Relaxed structures from a DFT study of interstitial H in amorphous In-Sn oxide (In:Sn = 9:1)

They can include metastable forms and reference structures, such as a clean host or a free molecule. Learned potentials proposed many of the starting structures, and made any amorphous part.

A periodic cell (HIn54O93Sn6, charge +1), relaxed in HSE06:
154
Lattice="12.6639 0 0 0 12.6639 0 0 0 12.6639" pbc="T T T"
O 0.579 4.356 0.111
O 11.273 6.182 0.094
In 10.809 4.152 0.229
O 11.647 2.15 0.401
O 8.691 3.673 0.55
In 7.121 5.24 0.614
H 0.501 9.715 0.61
O 11.143 11.629 0.642
O 3.361 2.755 0.72
In 1.274 2.376 0.752
In 3.96 4.913 0.761
O 1.782 12.618 1.002
In 10.203 0.739 1.084
O 6.121 2.087 1.211
O 5.414 6.37 1.423
In 10.606 7.729 1.422
O 7.428 9.208 1.356
In 5.438 8.468 1.521
O 0.676 9.891 1.537
O 3.599 9.457 1.691
O 2.289 5.994 1.797
In 7.38 11.419 1.787
In 3.572 11.65 1.798
In 1.858 8.159 1.908
O 8.384 0.631 1.993
In 0.237 5.348 2.03
In 0.073 11.863 1.981
O 8.94 6.767 2.304
O 11.067 4.377 2.384
O 12.465 7.324 2.372
In 4.491 2.164 2.496
O 5.514 11.941 2.455
Sn 7.603 2.406 2.562
O 7.204 4.51 2.619
O 1.007 3.35 2.7
O 11.454 0.726 2.809
O 4.335 4.242 2.778
O 10.393 9.146 2.945
O 3.357 0.638 3.25
In 8.321 8.573 3.341
In 9.242 5.013 3.364
O 6.2 7.933 3.533
In 11.762 2.599 3.6
In 5.645 5.815 3.553
O 7.894 10.626 3.643
In 2.543 4.617 3.696
O 9.13 2.902 3.754
O 6.154 1.877 3.89
O 0.811 11.658 3.876
O 1.49 8.561 4.083
In 11.957 8.559 4.144
O 3.772 6.903 4.296
O 4.105 10.568 4.413
In 5.33 12.317 4.519
O 1.092 5.766 4.581
In 4.823 8.716 4.936
In 2.34 1.201 5.002
O 0.278 1.564 5.131
O 3.045 3.242 5.13
In 2.056 10.441 5.072
O 10.998 7.021 5.197
O 11.28 3.672 5.281
O 8.707 5.388 5.317
O 5.694 4.853 5.358
In 12.111 12.165 5.381
Sn 2.195 7.202 5.544
O 8.611 8.57 5.464
In 8.519 10.755 5.59
In 5.676 2.799 5.737
O 12.399 9.99 5.684
O 4.411 1.065 5.813
O 6.82 11.98 5.946
In 12.122 5.472 5.96
O 10.036 12.145 5.985
In 9.339 3.493 6.202
O 2.114 12.156 6.242
O 2.947 8.919 6.324
Sn 9.343 6.926 6.482
O 5.518 7.881 6.655
O 7.489 2.741 6.787
O 3.15 6.027 6.98
O 0.627 7.282 6.966
In 12.552 2.405 7.102
In 2.906 3.925 7.112
O 0.711 4.424 7.239
In 5.54 5.855 7.163
O 12.292 0.262 7.366
O 10.431 5.171 7.358
O 10.395 2.165 7.522
O 2.182 2.045 7.588
In 12.171 9.07 7.55
In 3.498 0.293 7.686
O 7.662 6.617 7.737
O 7.79 10.227 7.659
O 4.563 11.129 7.665
O 5.024 3.841 7.827
O 10.317 8.117 7.817
Sn 10.278 0.166 7.948
Sn 6.479 11.873 7.924
In 6.664 8.535 8.209
O 10.967 10.806 8.239
O 5.5 0.906 8.267
In 3.323 9.558 8.307
In 1.561 6.169 8.539
O 1.21 9.978 8.524
O 8.381 0.158 8.735
In 6.656 2.501 8.69
In 9.414 9.635 8.954
In 0.355 11.843 9.008
In 11.194 4.545 9.223
O 12.559 2.856 9.298
O 2.583 4.467 9.307
O 2.202 0.154 9.443
O 5.032 9.024 9.364
O 5.54 6.167 9.485
O 2.534 7.772 9.584
In 2.006 2.402 9.718
O 11.256 0.124 9.83
O 7.557 3.959 9.824
In 7.812 6.083 9.86
O 7.976 8.377 9.906
O 6.463 11.393 9.876
O 9.855 5.943 9.996
O 0.039 6 10.038
In 4.535 4.46 10.202
O 11.827 8.96 10.222
O 4.031 2.458 10.411
In 4.399 7.558 10.683
In 1.306 9.194 10.673
O 9.217 10.759 10.716
O 6.848 1.476 10.835
O 3.101 10.378 10.845
Sn 7.974 12.361 10.833
In 11.702 1.746 10.945
O 10.427 3.436 10.912
In 10.995 7.252 10.968
O 0.459 11.12 11.139
In 8.413 2.815 11.342
In 5.122 10.726 11.291
O 1.164 1.567 11.477
In 11.094 10.599 11.542
In 2.23 12.277 11.545
O 3.407 5.878 11.608
In 1.295 5.979 11.74
O 9.332 0.918 11.753
O 7.691 6.617 11.917
O 5.511 8.755 12.047
In 7.873 8.767 11.999
In 5.08 1.838 12.074
O 5.572 4.192 12.133
O 10.048 8.715 12.32
O 1.284 7.937 12.375
O 7.081 11.346 12.372
O 4.238 12.444 12.363

A periodic cell (HIn54O93Sn6, charge +1), relaxed in r2SCAN:
154
Lattice="12.6639 0 0 0 12.6639 0 0 0 12.6639" pbc="T T T"
O 0.507 4.362 0.111
O 11.266 6.222 0.09
In 10.84 4.175 0.245
O 11.59 2.133 0.463
O 3.35 2.76 0.628
O 8.71 3.669 0.561
In 7.174 5.22 0.581
In 3.966 4.854 0.741
O 11.194 11.528 0.729
In 1.215 2.437 0.767
O 1.529 0.412 1.112
In 10.229 0.658 1.165
O 6.138 2.023 1.157
O 7.519 9.178 1.34
O 5.458 6.234 1.404
In 10.56 7.756 1.394
In 5.605 8.295 1.458
O 1.706 10.407 1.454
O 2.28 5.994 1.718
In 1.87 8.263 1.825
In 7.331 11.369 1.791
O 8.374 0.55 2.02
In 0.169 11.81 1.999
In 0.256 5.434 2.126
O 3.852 8.992 2.223
O 8.925 6.741 2.282
O 12.496 7.493 2.281
In 3.461 11.165 2.343
In 4.444 2.004 2.372
O 11.084 4.435 2.399
O 5.434 11.857 2.423
Sn 7.597 2.361 2.537
O 7.226 4.451 2.619
O 0.997 3.4 2.734
O 4.344 4.115 2.76
O 10.363 9.179 2.942
O 11.416 0.625 2.97
O 3.347 0.533 3.276
In 9.248 4.992 3.37
In 8.317 8.529 3.376
In 5.676 5.701 3.532
O 6.259 7.793 3.54
In 11.748 2.61 3.574
O 9.162 2.849 3.712
In 2.593 4.624 3.712
O 7.747 10.568 3.681
O 6.131 1.798 3.853
O 0.836 11.699 3.933
O 1.447 8.577 4.098
In 11.92 8.556 4.16
O 3.713 6.719 4.289
O 3.982 10.63 4.436
O 1.007 5.758 4.489
In 5.368 12.342 4.506
In 4.707 8.66 4.696
In 2.295 1.167 4.956
O 0.259 1.615 5.14
O 10.941 6.972 5.123
O 2.989 3.226 5.177
In 1.9 10.431 5.241
In 11.962 12.272 5.239
O 11.227 3.673 5.266
O 8.634 5.369 5.307
O 5.666 4.807 5.361
Sn 2.139 7.168 5.508
O 8.63 8.575 5.486
In 8.487 10.755 5.587
In 5.651 2.77 5.701
O 12.328 10.027 5.684
O 4.388 1.073 5.797
In 12.092 5.454 5.946
O 6.833 12.049 5.952
O 9.956 12.208 5.954
In 9.305 3.475 6.191
O 2.929 8.878 6.28
O 2.092 12.195 6.307
Sn 9.316 6.899 6.48
O 5.466 7.919 6.518
O 7.465 2.699 6.76
O 0.568 7.273 6.934
O 3.107 6.036 6.982
In 12.542 2.406 7.128
In 2.887 3.912 7.147
In 5.481 5.894 7.116
O 0.698 4.427 7.236
O 12.256 0.261 7.325
O 10.394 5.179 7.347
In 3.537 0.334 7.643
O 10.367 2.195 7.555
In 12.14 9.073 7.564
O 7.783 10.243 7.633
O 4.568 11.127 7.636
O 2.157 2.027 7.739
O 7.618 6.626 7.703
O 10.307 8.083 7.827
Sn 10.25 0.18 7.932
O 5.006 3.874 7.852
Sn 6.476 11.883 7.928
In 6.623 8.545 8.104
In 3.344 9.508 8.237
O 10.925 10.813 8.207
O 5.498 0.921 8.277
In 1.524 6.21 8.547
O 1.213 9.986 8.473
O 8.369 0.165 8.739
In 6.651 2.531 8.683
In 9.391 9.627 8.938
In 0.317 11.836 8.972
In 11.147 4.545 9.227
O 12.514 2.879 9.31
O 2.566 4.542 9.326
O 5.035 9.031 9.334
O 5.535 6.215 9.448
O 2.331 12.552 9.414
O 2.527 7.814 9.576
O 11.234 0.111 9.821
In 1.973 2.542 9.795
O 7.582 3.986 9.807
H 2.74 11.706 9.779
In 7.776 6.129 9.857
O 7.93 8.397 9.854
O 6.47 11.38 9.879
O 9.825 5.962 10.006
O 0.028 6.015 10.068
In 4.566 4.488 10.164
O 11.851 8.992 10.169
O 4.028 2.483 10.322
In 4.403 7.581 10.679
In 1.313 9.244 10.689
O 9.21 10.735 10.735
O 6.869 1.479 10.804
O 3.068 10.493 10.782
Sn 7.986 12.365 10.831
O 10.414 3.441 10.931
In 11.019 7.268 10.94
In 11.656 1.728 10.974
O 0.459 11.189 11.127
In 5.087 10.824 11.32
O 1.129 1.549 11.393
In 8.411 2.816 11.35
O 3.431 5.889 11.603
In 11.118 10.595 11.557
O 9.357 0.888 11.794
In 1.308 5.999 11.801
O 7.619 6.703 11.916
In 7.889 8.9 11.925
In 2.12 12.293 11.926
In 5.063 1.851 11.999
O 5.614 4.155 12.076
O 5.444 8.827 12.057
O 4.2 12.549 12.235
O 10.067 8.742 12.278
O 1.315 7.986 12.372
O 7.087 11.299 12.36

A periodic cell (HIn54O93Sn6, charge +1), relaxed in HSE06:
154
Lattice="12.6639 0 0 0 12.6639 0 0 0 12.6639" pbc="T T T"
O 0.529 4.378 0.074
O 11.258 6.205 0.1
In 10.799 4.167 0.225
O 11.584 2.143 0.411
O 8.68 3.671 0.497
O 3.335 2.773 0.64
In 7.137 5.181 0.563
In 1.205 2.447 0.748
O 11.204 11.533 0.748
In 3.943 4.857 0.753
O 1.513 0.425 1.077
In 10.23 0.664 1.14
O 6.099 2.021 1.16
O 7.493 9.161 1.339
O 5.449 6.223 1.406
In 10.555 7.722 1.424
In 5.595 8.276 1.456
O 1.69 10.415 1.532
O 2.271 5.975 1.747
In 1.858 8.261 1.834
In 7.328 11.358 1.79
O 8.359 0.546 1.954
In 0.233 5.422 2.048
In 0.178 11.847 2.009
O 3.836 8.985 2.15
O 11.068 4.435 2.346
O 12.502 7.469 2.285
In 4.421 2.024 2.379
O 8.953 6.728 2.353
In 3.478 11.125 2.353
Sn 7.579 2.344 2.501
O 5.438 11.818 2.452
O 7.215 4.441 2.6
O 0.96 3.408 2.708
O 4.311 4.122 2.777
O 11.424 0.671 2.918
O 10.379 9.144 2.956
O 3.35 0.532 3.277
In 9.251 4.948 3.394
In 8.321 8.518 3.383
In 5.666 5.692 3.525
O 6.248 7.79 3.541
In 11.719 2.624 3.564
O 9.153 2.822 3.609
In 2.541 4.623 3.691
O 7.82 10.562 3.656
O 6.135 1.797 3.838
O 0.8 11.725 3.955
O 1.443 8.58 4.11
In 11.931 8.547 4.164
O 3.722 6.754 4.311
O 3.987 10.594 4.431
O 1.024 5.777 4.525
In 5.329 12.356 4.513
In 4.724 8.641 4.734
In 2.264 1.183 4.93
O 11.118 3.791 5.137
O 0.213 1.641 5.163
O 2.893 3.229 5.16
O 10.981 7.016 5.21
In 1.9 10.436 5.224
O 8.655 5.385 5.329
In 11.965 12.27 5.277
O 5.664 4.797 5.353
Sn 2.144 7.178 5.518
O 8.626 8.575 5.491
In 8.471 10.748 5.585
In 5.719 2.765 5.688
O 12.347 10.021 5.688
O 4.396 1.124 5.784
In 12.102 5.44 5.94
O 6.793 11.998 5.947
O 9.969 12.159 5.98
In 9.333 3.53 6.268
O 2.921 8.891 6.293
O 2.136 12.214 6.255
Sn 9.329 6.921 6.49
O 5.482 7.9 6.538
O 7.491 2.731 6.79
O 3.108 6.031 6.98
O 0.594 7.275 6.96
In 2.886 3.917 7.12
In 5.486 5.883 7.109
In 12.594 2.362 7.183
O 0.69 4.398 7.22
O 12.285 0.224 7.336
O 10.416 5.175 7.373
O 10.421 2.163 7.493
In 12.14 9.067 7.544
In 3.544 0.345 7.619
O 7.771 10.229 7.641
O 7.636 6.631 7.718
O 4.554 11.142 7.667
O 2.179 2.038 7.755
O 5 3.886 7.837
O 10.303 8.108 7.845
Sn 10.268 0.168 7.934
Sn 6.474 11.87 7.933
In 6.629 8.53 8.125
O 5.517 0.919 8.244
In 3.329 9.519 8.245
O 10.949 10.801 8.246
In 1.549 6.224 8.545
O 1.197 9.964 8.498
O 8.394 0.118 8.733
In 6.607 2.552 8.687
In 9.383 9.647 8.952
In 0.294 11.802 9.009
In 11.19 4.583 9.244
O 12.538 2.91 9.319
O 2.572 4.556 9.322
O 5.023 9.021 9.31
O 2.32 12.535 9.381
O 5.541 6.214 9.458
O 2.529 7.817 9.602
O 11.249 0.166 9.79
In 2.002 2.565 9.794
O 7.568 3.982 9.805
H 2.738 11.711 9.756
In 7.793 6.12 9.859
O 7.936 8.401 9.872
O 6.469 11.387 9.882
O 9.841 5.974 10.015
O 0.045 6.034 10.06
In 4.556 4.515 10.18
O 4.052 2.509 10.315
O 11.867 8.987 10.273
In 4.411 7.591 10.672
In 1.324 9.251 10.72
O 9.241 10.742 10.748
O 6.874 1.47 10.793
O 3.07 10.5 10.805
Sn 7.991 12.35 10.833
O 10.419 3.446 10.902
In 11.683 1.753 10.952
In 11.015 7.268 10.973
O 0.454 11.197 11.146
In 8.429 2.793 11.304
In 5.093 10.831 11.327
O 1.154 1.567 11.37
O 3.438 5.901 11.611
In 11.117 10.55 11.62
O 9.35 0.881 11.775
In 1.328 6.011 11.77
O 7.61 6.668 11.916
In 7.877 8.847 11.944
In 2.125 12.317 11.903
In 5.067 1.857 11.991
O 5.446 8.824 12.047
O 5.579 4.153 12.086
O 4.2 12.569 12.196
O 10.039 8.713 12.32
O 1.332 7.976 12.388
O 7.083 11.3 12.36

A periodic cell (HIn54O93Sn6, charge +1), relaxed in r2SCAN:
154
Lattice="12.6639 0 0 0 12.6639 0 0 0 12.6639" pbc="T T T"
O 0.538 4.306 0.047
O 11.262 6.177 0.144
In 10.787 4.124 0.261
O 11.58 2.111 0.489
O 3.355 2.778 0.64
O 8.672 3.634 0.58
In 7.18 5.24 0.618
O 11.219 11.517 0.71
In 1.242 2.332 0.772
In 3.986 4.876 0.78
O 1.665 0.252 1.001
In 10.23 0.62 1.167
O 6.135 2.038 1.158
O 5.475 6.248 1.45
In 10.537 7.765 1.41
O 7.549 9.189 1.362
In 5.637 8.306 1.465
O 1.609 10.251 1.623
O 2.283 5.984 1.829
In 7.308 11.377 1.796
In 0.215 5.458 1.88
O 8.374 0.546 2.02
In 0.21 11.794 1.971
In 1.905 8.196 2.087
O 3.867 9.015 2.152
O 8.914 6.741 2.299
O 12.491 7.494 2.288
In 3.396 11.193 2.279
In 4.449 2.024 2.388
O 11.08 4.445 2.393
O 5.396 11.84 2.4
Sn 7.612 2.372 2.515
O 0.946 3.385 2.654
O 7.221 4.457 2.654
O 4.333 4.134 2.781
O 11.436 0.608 2.972
O 10.347 9.184 2.957
O 3.35 0.545 3.279
In 9.253 5.002 3.395
In 8.306 8.537 3.397
In 11.732 2.628 3.557
In 2.491 4.591 3.627
In 5.648 5.709 3.58
O 6.264 7.801 3.566
O 9.176 2.85 3.705
O 7.706 10.574 3.696
O 6.151 1.779 3.838
O 0.887 11.783 3.946
O 1.413 8.569 4.179
In 11.889 8.551 4.181
O 3.73 6.812 4.302
O 3.944 10.626 4.409
In 5.326 12.326 4.496
O 1.054 5.765 4.571
In 4.734 8.698 4.731
In 2.278 1.123 4.975
O 0.25 1.646 5.13
O 2.953 3.192 5.067
O 10.914 6.957 5.115
In 11.932 12.308 5.188
O 11.22 3.684 5.272
O 8.602 5.37 5.324
In 1.886 10.453 5.257
O 5.576 4.768 5.403
Sn 2.169 7.175 5.548
O 8.631 8.586 5.504
In 8.474 10.78 5.586
In 5.684 2.714 5.674
O 12.306 10.062 5.66
O 4.373 1.069 5.819
In 12.098 5.464 5.935
O 6.817 12.08 5.941
O 9.944 12.225 5.949
In 9.294 3.486 6.215
O 2.939 8.902 6.304
O 2.087 12.187 6.377
Sn 9.31 6.902 6.491
O 5.473 7.905 6.534
O 7.429 2.762 6.813
O 0.557 7.317 6.926
In 2.906 3.928 6.99
O 3.12 6.027 7.035
In 12.536 2.425 7.113
O 0.736 4.462 7.242
In 5.516 5.888 7.151
O 12.244 0.272 7.293
O 10.392 5.185 7.341
O 2.178 2.117 7.646
O 10.354 2.206 7.562
In 12.13 9.118 7.556
O 7.771 10.257 7.62
O 4.577 11.158 7.618
In 3.51 0.341 7.729
O 7.617 6.623 7.72
O 10.311 8.085 7.832
Sn 10.266 0.176 7.935
Sn 6.481 11.913 7.922
O 4.909 3.95 7.957
In 6.625 8.561 8.102
In 3.334 9.576 8.246
O 10.912 10.807 8.209
O 5.491 0.943 8.275
In 1.49 6.207 8.492
O 1.22 10.023 8.467
O 8.386 0.147 8.736
In 6.562 2.585 8.726
In 9.373 9.63 8.926
In 0.413 11.927 8.946
In 11.108 4.519 9.213
O 12.508 2.869 9.28
O 5.037 9.098 9.315
O 2.248 0.162 9.482
O 5.537 6.254 9.475
O 2.521 7.792 9.558
In 1.993 2.436 9.746
O 2.383 4.627 9.703
O 11.257 0.104 9.813
O 7.561 4.005 9.829
In 7.766 6.144 9.89
O 7.92 8.4 9.854
O 6.483 11.389 9.868
O 9.804 5.935 10.029
O 12.6 6.026 9.978
In 4.53 4.549 10.204
O 11.878 8.945 10.21
O 4.056 2.532 10.304
In 1.301 9.243 10.625
In 4.441 7.662 10.658
O 9.216 10.72 10.736
O 6.871 1.482 10.796
Sn 7.995 12.363 10.824
O 10.406 3.424 10.939
In 11.664 1.722 10.973
In 11.008 7.23 10.969
O 3.089 10.3 11.008
O 0.47 11.172 11.082
In 8.4 2.808 11.344
In 5.108 10.818 11.312
O 1.095 1.609 11.431
In 1.416 5.626 11.427
In 11.141 10.615 11.515
O 3.496 6.052 11.725
In 2.217 12.301 11.654
O 9.361 0.882 11.79
In 7.906 8.923 11.934
In 5.07 1.875 11.994
O 7.664 6.707 11.952
O 5.55 8.827 12.048
O 5.604 4.186 12.094
O 4.261 12.576 12.141
H 2.369 7.64 12.314
O 1.404 7.754 12.302
O 10.086 8.729 12.28
O 7.115 11.294 12.359

A periodic cell (HIn54O93Sn6, charge +1), relaxed in HSE06:
154
Lattice="12.6639 0 0 0 12.6639 0 0 0 12.6639" pbc="T T T"
O 0.563 4.317 0.008
O 11.25 6.16 0.138
In 10.731 4.112 0.25
O 11.563 2.112 0.453
O 8.623 3.621 0.513
In 7.143 5.203 0.616
In 1.236 2.348 0.75
O 3.344 2.789 0.653
O 11.239 11.521 0.743
In 3.962 4.878 0.794
O 1.643 0.278 0.968
O 6.089 2.029 1.149
In 10.229 0.617 1.155
In 10.516 7.716 1.439
O 7.517 9.149 1.375
O 5.463 6.229 1.466
In 5.619 8.278 1.473
O 1.593 10.28 1.73
In 0.195 5.456 1.806
O 2.26 5.971 1.841
In 7.312 11.34 1.792
O 8.348 0.519 1.927
O 3.829 8.999 2.036
In 0.23 11.848 1.992
In 1.882 8.197 2.094
O 11.076 4.459 2.319
O 12.491 7.476 2.281
In 3.43 11.136 2.294
In 4.431 2.044 2.397
Sn 7.602 2.352 2.435
O 8.949 6.704 2.394
O 5.41 11.783 2.425
O 0.902 3.373 2.625
O 7.212 4.437 2.652
O 4.289 4.139 2.803
O 11.435 0.624 2.959
O 10.35 9.143 2.964
O 3.37 0.532 3.276
In 8.305 8.51 3.411
In 11.669 2.648 3.529
O 9.216 2.789 3.49
In 9.287 4.935 3.458
In 2.421 4.566 3.602
In 5.636 5.69 3.586
O 6.245 7.794 3.581
O 7.785 10.558 3.673
O 6.176 1.774 3.804
O 0.888 11.872 3.983
In 11.893 8.547 4.173
O 1.406 8.57 4.186
O 3.739 6.851 4.328
O 3.954 10.583 4.403
In 5.286 12.338 4.497
O 1.07 5.774 4.6
In 4.756 8.677 4.798
In 2.217 1.121 4.922
O 2.832 3.171 5.04
O 11.012 3.89 5.054
O 0.17 1.722 5.158
O 10.951 7.011 5.207
In 1.882 10.466 5.237
In 11.907 12.345 5.186
O 5.553 4.739 5.41
O 8.589 5.393 5.368
O 8.617 8.585 5.515
In 5.781 2.69 5.644
Sn 2.171 7.185 5.555
O 12.322 10.075 5.632
In 8.455 10.769 5.585
O 4.391 1.126 5.794
In 12.101 5.446 5.92
O 6.777 12.027 5.934
O 9.947 12.183 5.967
In 9.321 3.572 6.343
O 2.93 8.918 6.312
O 2.142 12.214 6.325
Sn 9.318 6.932 6.506
O 5.484 7.885 6.584
O 7.457 2.793 6.851
In 2.928 3.927 6.937
O 0.584 7.326 6.944
O 3.11 6.013 7.026
In 12.62 2.368 7.198
O 0.721 4.44 7.221
In 5.545 5.872 7.156
O 12.278 0.232 7.282
O 10.422 5.187 7.377
O 10.429 2.183 7.484
In 12.133 9.127 7.507
O 7.763 10.242 7.632
In 3.518 0.358 7.703
O 2.209 2.146 7.67
O 7.635 6.628 7.748
O 4.565 11.174 7.652
O 10.314 8.117 7.847
Sn 10.289 0.167 7.925
Sn 6.481 11.902 7.925
O 4.902 3.981 7.975
In 6.633 8.549 8.148
O 5.509 0.943 8.238
O 10.949 10.799 8.238
In 3.325 9.586 8.25
In 1.509 6.203 8.483
O 1.208 10.011 8.48
O 8.416 0.107 8.723
In 6.506 2.604 8.739
In 9.379 9.657 8.938
In 0.396 11.905 8.977
In 11.164 4.561 9.243
O 12.538 2.906 9.302
O 5.023 9.099 9.313
O 2.236 0.168 9.457
O 5.55 6.263 9.499
O 2.523 7.791 9.573
O 2.392 4.64 9.717
O 11.28 0.182 9.76
In 2.034 2.45 9.758
O 7.548 4 9.824
In 7.78 6.136 9.91
O 7.938 8.409 9.88
O 6.489 11.397 9.868
O 9.819 5.948 10.037
O 12.621 6.052 9.973
In 4.525 4.577 10.222
O 4.091 2.553 10.293
O 11.899 8.938 10.334
In 1.313 9.249 10.64
In 4.438 7.668 10.658
O 9.274 10.739 10.737
O 6.877 1.464 10.786
Sn 8.012 12.342 10.821
O 10.411 3.43 10.919
In 11.689 1.746 10.964
In 10.999 7.231 11
O 3.086 10.316 11.015
O 0.459 11.183 11.091
In 8.417 2.78 11.291
In 5.113 10.814 11.305
O 1.115 1.627 11.415
In 1.432 5.649 11.412
In 11.149 10.556 11.6
In 2.217 12.313 11.636
O 3.498 6.066 11.74
O 9.361 0.873 11.767
In 5.071 1.871 11.983
O 7.658 6.674 11.967
O 5.542 8.819 12.045
In 7.882 8.883 11.958
O 5.567 4.191 12.106
O 4.263 12.582 12.099
H 2.39 7.627 12.338
O 1.433 7.766 12.322
O 10.045 8.7 12.326
O 7.135 11.25 12.346

A periodic cell (HIn54O93Sn6, charge -1), relaxed in r2SCAN:
154
Lattice="12.6639 0 0 0 12.6639 0 0 0 12.6639" pbc="T T T"
O 11.208 6.197 0.09
O 0.467 4.351 0.221
In 10.862 4.15 0.284
O 11.593 2.107 0.495
O 3.372 2.728 0.643
O 8.73 3.645 0.57
In 7.184 5.201 0.563
In 3.969 4.839 0.719
O 11.205 11.527 0.693
In 1.246 2.383 0.786
O 1.619 0.311 0.995
In 10.232 0.639 1.169
O 6.155 2.038 1.173
O 5.474 6.249 1.362
In 10.613 7.77 1.395
In 5.611 8.327 1.376
O 7.573 9.233 1.369
O 1.709 10.313 1.524
O 2.293 5.999 1.75
In 1.913 8.215 1.794
In 7.307 11.41 1.817
In 0.213 11.785 1.932
O 8.399 0.574 2.077
In 0.273 5.407 2.196
O 8.973 6.765 2.297
O 12.503 7.453 2.334
O 3.913 8.996 2.318
In 4.44 1.969 2.369
In 3.417 11.187 2.377
O 5.393 11.913 2.441
O 11.095 4.4 2.454
Sn 7.591 2.376 2.568
O 7.255 4.47 2.606
O 4.383 4.12 2.725
O 1.049 3.374 2.763
O 10.395 9.204 2.946
O 11.446 0.609 2.962
O 3.293 0.561 3.329
In 8.327 8.562 3.348
In 9.261 5.017 3.377
In 5.702 5.723 3.495
O 6.275 7.796 3.498
In 11.805 2.585 3.582
In 2.659 4.662 3.709
O 7.699 10.593 3.71
O 9.12 2.873 3.793
O 6.109 1.804 3.869
O 0.795 11.605 3.905
O 1.457 8.556 4.128
In 11.929 8.557 4.186
O 3.711 6.7 4.302
O 1.029 5.728 4.515
O 3.971 10.652 4.469
In 5.361 12.341 4.547
In 4.7 8.664 4.632
In 2.349 1.199 5.091
O 0.296 1.576 5.122
O 10.922 6.944 5.095
O 3.137 3.258 5.154
In 11.96 12.24 5.209
O 11.262 3.615 5.302
O 5.704 4.833 5.327
O 8.624 5.361 5.309
In 1.891 10.417 5.274
Sn 2.138 7.179 5.537
O 8.641 8.569 5.459
In 8.471 10.738 5.607
In 5.592 2.798 5.697
O 12.329 10 5.735
O 4.404 1.039 5.876
In 12.073 5.454 5.945
O 9.951 12.19 5.924
O 6.842 12.066 5.979
In 9.273 3.433 6.15
O 2.932 8.88 6.321
O 2.093 12.157 6.363
Sn 9.293 6.89 6.477
O 5.487 7.938 6.474
O 7.42 2.695 6.752
O 3.116 6.058 6.991
O 0.553 7.272 6.955
In 12.498 2.408 7.08
In 2.868 3.942 7.117
In 5.481 5.918 7.078
O 0.679 4.435 7.212
O 12.238 0.241 7.295
O 10.371 5.156 7.328
O 2.142 2.033 7.546
O 10.323 2.157 7.526
In 12.137 9.081 7.648
O 7.733 10.208 7.628
O 7.575 6.616 7.704
O 4.575 11.115 7.684
In 3.513 0.292 7.763
O 5.016 3.919 7.831
O 10.285 8.075 7.797
Sn 10.256 0.144 7.921
Sn 6.478 11.886 7.95
In 6.55 8.532 8.154
O 10.849 10.8 8.191
O 5.493 0.911 8.338
In 3.307 9.526 8.303
O 1.223 10.032 8.493
In 1.508 6.195 8.568
O 8.382 0.132 8.739
In 6.618 2.562 8.685
In 9.348 9.605 8.925
In 0.416 11.915 8.961
O 12.488 2.832 9.245
O 2.53 4.462 9.218
In 11.132 4.531 9.21
O 4.971 8.99 9.383
O 2.224 0.194 9.493
O 5.495 6.258 9.566
O 2.46 7.792 9.609
In 1.975 2.428 9.699
O 11.256 0.08 9.82
O 7.64 3.991 9.771
O 7.931 8.367 9.839
In 7.76 6.13 9.873
O 6.507 11.357 9.893
O 9.826 5.979 9.966
In 4.491 4.507 10.137
O 12.663 5.951 10.068
O 11.845 8.967 10.082
O 4.051 2.49 10.287
O 6.908 1.515 10.78
In 1.322 9.237 10.76
O 9.176 10.704 10.761
Sn 7.999 12.385 10.839
O 10.452 3.449 10.944
In 11.035 7.257 10.939
In 4.334 7.631 10.856
O 3.091 10.414 10.941
In 11.666 1.717 10.974
O 0.463 11.177 11.106
In 8.447 2.836 11.333
In 5.117 10.857 11.342
O 1.097 1.669 11.429
In 11.131 10.626 11.485
O 3.26 5.6 11.565
In 2.22 12.341 11.672
O 9.398 0.902 11.776
In 1.227 5.96 11.834
O 7.725 6.68 11.943
In 7.962 8.894 11.933
In 5.103 1.892 11.98
O 5.791 8.956 12.014
O 5.64 4.154 12.058
O 4.263 12.614 12.168
O 10.132 8.756 12.271
O 1.007 7.943 12.397
O 7.087 11.5 12.418
H 3.605 7.929 12.475
